Computed properties of MgAu2GeS4 (I-4)

MgAu2GeS4 was modelled from MgAg2GeS4 (I-4; itself a constructed crystal) by replacing Ag by Au.

Method
We optimised the atoms and lattice with plane-wave r2SCAN in our DFT code, keeping the symmetry. We then ran the hybrid HSE06 (our DFT code) on the result. For comparison we relaxed it with PBEsol (our DFT code).

Computing times, on virtual CPUs of a shared AMD EPYC server
Method | k-points | One run
r2SCAN (our DFT code) | 6×6×6 | 67 s on 1 CPU
PBEsol (our DFT code) | 6×6×6 | 37 s on 1 CPU
r2SCAN+D3(BJ) (GPAW) | 6×6×6 | not given
HSE06 (our DFT code) | 4×4×4 | 53 s on 2 CPUs
One run is the wall time to compute the 8-atom cell from scratch, at fixed geometry with those k-points, plus any analysis of its bands, orbitals and charges, which differs between methods.

A machine-learned potential finds that this structure, once disturbed, distorts and gains at least 67 meV per atom. The formation energy's elemental references include the S8 molecule.

Structure
data_MgAu2GeS4
_symmetry_space_group_name_H-M 'I-4'
_symmetry_Int_Tables_number 82
_cell_length_a 5.636
_cell_length_b 5.636
_cell_length_c 11.046
_cell_angle_alpha 90
_cell_angle_beta 90
_cell_angle_gamma 90
loop_
_atom_site_label
_atom_site_fract_x
_atom_site_fract_y
_atom_site_fract_z
Mg1 0 0 0.5
S1 0.2253 0.2674 0.3679
Ge1 0 0.5 0.25
Au1 0 0 0
Au2 0.5 0 0.25

Mg has 4 S at 2.45 Å; Ge has 4 S at 2.24 Å; Au has 4 S at 2.50 to 2.52 Å.

Properties
Property | r2SCAN | HSE06 | PBEsol
Band gap (eV) | 0.65 | 1.27 | 0.16
Formation energy (eV/atom) | −0.489 | n/a | −0.410
Volume per atom (Å³) | 21.93 | n/a | 21.51
Harmonic-mean electron mass (m_e) | 0.136 | n/a | n/a
Harmonic-mean hole mass (m_e) | 0.47 | n/a | n/a

In r2SCAN the gap is direct; the valence edge is mainly S p and Au d; the conduction edge is mainly Au s and S s.

Stability
At 0 K, r2SCAN finds it unstable, with imaginary vibration at the zone centre (down to 40i cm⁻¹).